Monoclinic Mg2AgZnHg2 from first principles

Mg2AgZnHg2 was modelled from Mg2AuZn3 (R-3m; itself a constructed crystal) by replacing Au by Ag, then replacing 66.7% of the Zn by Hg in an ordered pattern.

Method
Structure relaxed by r2SCAN in our DFT code. Relaxed separately: the hybrid HSE06 (our DFT code) and PBEsol (our DFT code).

Computing times, on virtual CPUs of a shared AMD EPYC server
Method | k-points | One run
r2SCAN (our DFT code) | 9×9×9 | 2.3 min on 1 CPU
r2SCAN (VASP) | 9×9×9 | not given
PBEsol (our DFT code) | 9×9×9 | 80 s on 1 CPU
HSE06 (our DFT code) | 7×7×7 | 76 s on 6 CPUs
One run is the wall time to compute the 6-atom cell from scratch, at fixed geometry with those k-points, plus any analysis of its bands, orbitals and charges, which differs between methods.

A machine-learned potential finds that this structure, once disturbed, distorts and gains at least 80 meV per atom. HSE06 tends to make a metal's bands too wide and its moments too large, so a GGA is often nearer to measurement. The density of states is a broadened average over interpolated bands, and can be 20% or more from the value at the Fermi level itself.

Structure
{"space_group": "C2/m (No. 12)", "abc_angstrom": [9.123, 5.859, 5.369], "angles": [90, 123.74, 90], "sites": [["Mg", "4i", 0.3693, 0, 0.1202], ["Zn", "2c", 0, 0, 0.5], ["Hg", "4f", 0.25, 0.25, 0.5], ["Ag", "2a", 0, 0, 0]]}

Stability
At 0 K, r2SCAN finds it unstable, with imaginary vibration at the zone centre (down to 48i cm⁻¹).

Properties
Property | Method and value
Formation energy (eV/atom) | r2SCAN gives −0.046, HSE06 gives −0.090, PBEsol gives −0.116
Volume per atom (Å³) | r2SCAN gives 19.89, HSE06 gives 20.21, PBEsol gives 19.54
Bulk modulus (GPa) | HSE06 gives 64, PBEsol gives 70
Density of states within 0.4 eV of E_F (states/eV per atom) | r2SCAN gives 0.27, HSE06 gives 0.25, PBEsol gives 0.28
Shear modulus (GPa) | HSE06 gives 26
Debye temperature from elasticity (K) | HSE06 gives 213

It has no band gap in r2SCAN. It has none in HSE06 either.